Relaxed structures: Pna21 ZnCl2(100) on Pmn21 Cu2CdSiS4(010)

1 cell of ZnCl2(100) on 1 of Cu2CdSiS4(010), with [001] along [001]; the film is strained by +2.8% and +0.6% in the plane and −0.6% along its normal. The learned potential PET-MAD placed the film on the substrate, for up to three pairs of terminations. DFT then relaxed up to 6 Å on each side of the interface, with the rest of the substrate held and the rest of the film rigid, and the same atoms of each slab alone.

The interface (8 Cd, 24 Cl, 16 Cu, 32 S, 8 Si and 12 Zn atoms), relaxed in r2SCAN+rVV10:
100
Lattice="6.2235 0 0 0 7.5793 0 0 0 56" pbc="T T F"
S 0.816 1.709 6.628
S 0.82 5.879 6.626
Cu 2.896 1.845 7.368
Cu 2.897 5.731 7.373
S 4.141 7.578 7.377
Si 0.065 0.003 7.647
Cd 0.116 3.796 7.881
S 3.764 3.788 8.037
S 0.582 0.005 9.755
Cd 3.135 0.001 9.786
Si 3.155 3.791 10.093
S 1.025 3.792 10.262
Cu 0.011 1.859 10.943
Cu 0.01 5.728 10.941
S 3.961 2.068 11.073
S 3.96 5.515 11.072
S 0.84 1.698 13.094
S 0.84 5.881 13.094
Cu 3.109 1.911 13.203
Cu 3.109 5.668 13.203
S 4.133 0 13.934
Si 0.042 0 14.12
Cd 0.018 3.79 14.308
S 3.707 3.79 14.378
S 0.595 0 16.188
Cd 3.13 0 16.259
Si 3.154 3.79 16.447
S 1.022 3.79 16.632
Cu 6.221 1.879 17.363
Cu 6.221 5.7 17.363
S 3.952 2.091 17.472
S 3.952 5.488 17.472
S 0.84 1.698 19.509
S 0.84 5.881 19.509
Cu 3.109 1.911 19.618
Cu 3.109 5.668 19.618
S 4.133 0 20.349
Si 0.042 0 20.534
Cd 0.018 3.79 20.723
S 3.707 3.79 20.793
S 0.595 0 22.603
Cd 3.13 0 22.674
Si 3.154 3.79 22.862
S 1.022 3.79 23.047
Cu 6.221 1.879 23.778
Cu 6.221 5.7 23.778
S 3.952 2.091 23.887
S 3.952 5.488 23.887
S 0.848 1.695 25.919
S 0.84 5.89 25.919
Cu 3.116 1.911 26.035
Cu 3.103 5.678 26.023
S 4.13 7.576 26.766
Si 0.039 0.004 26.953
Cd 0.02 3.788 27.098
S 3.714 3.804 27.182
S 0.597 0.032 29.028
Cd 3.124 0.17 29.076
Si 3.156 3.746 29.248
S 1.022 3.77 29.419
Cu 6.189 5.664 29.962
Cu 6.138 1.919 30.117
S 3.943 5.548 30.199
S 3.921 2.145 30.372
Cl 0.794 1.76 32.322
Zn 3.143 5.565 32.375
Cl 0.814 5.669 32.4
Cl 3.911 7.49 33.309
Zn 6.199 0.034 33.406
Cl 3.85 3.736 33.492
Cl 0.75 3.681 35.625
Zn 3.025 3.683 35.603
Cl 0.654 7.494 35.575
Cl 3.863 1.805 36.561
Zn 6.147 1.805 36.605
Cl 3.771 5.586 36.601
Zn 3 5.627 38.729
Cl 0.674 1.783 38.752
Cl 0.721 5.621 38.802
Cl 3.835 7.499 39.714
Cl 3.787 3.76 39.764
Zn 6.114 7.494 39.787
Zn 3.004 3.704 41.893
Cl 0.67 7.545 41.917
Cl 0.725 3.708 41.965
Cl 3.833 1.832 42.88
Cl 3.784 5.573 42.929
Zn 6.113 1.837 42.952
Cl 0.647 1.798 45.095
Cl 0.771 5.573 45.147
Zn 3.074 5.587 45.085
Cl 3.879 7.513 45.995
Zn 6.149 7.434 46.072
Cl 3.718 3.737 46.21
Cl 0.699 0.131 48.214
Zn 3.137 4.102 48.433
Cl 0.794 3.996 48.613
Zn 5.979 2.07 48.654
Cl 3.871 2.067 49.305
Cl 3.805 5.909 49.357

The strained slab of Pna21 ZnCl2(100) alone (24 Cl and 12 Zn atoms), relaxed in r2SCAN+rVV10:
36
Lattice="6.2235 0 0 0 7.5793 0 0 0 30.24" pbc="T T F"
Cl 0.721 2.128 6.606
Cl 0.784 5.855 6.652
Cl 3.928 0.211 7.332
Zn 2.893 5.863 7.3
Zn 0.047 0.317 7.517
Cl 3.837 3.925 7.746
Cl 0.615 7.529 9.744
Zn 3.052 3.64 9.882
Cl 0.782 3.72 9.969
Cl 3.893 1.783 10.812
Zn 6.193 1.797 10.87
Cl 3.773 5.581 10.867
Cl 0.679 1.785 13.029
Zn 3.006 5.629 13.005
Cl 0.726 5.623 13.079
Cl 3.792 3.762 14.041
Cl 3.84 7.501 13.991
Zn 6.12 7.496 14.064
Cl 0.73 3.71 16.241
Zn 3.01 3.706 16.169
Cl 0.675 7.547 16.194
Cl 3.839 1.834 17.157
Zn 6.119 1.839 17.229
Cl 3.789 5.575 17.205
Cl 0.652 1.8 19.371
Cl 0.777 5.575 19.423
Zn 3.079 5.589 19.362
Zn 6.154 7.436 20.349
Cl 3.885 7.515 20.271
Cl 3.724 3.739 20.486
Cl 0.704 0.133 22.491
Zn 3.142 4.104 22.709
Zn 5.985 2.072 22.931
Cl 0.8 3.998 22.89
Cl 3.877 2.069 23.581
Cl 3.811 5.911 23.634
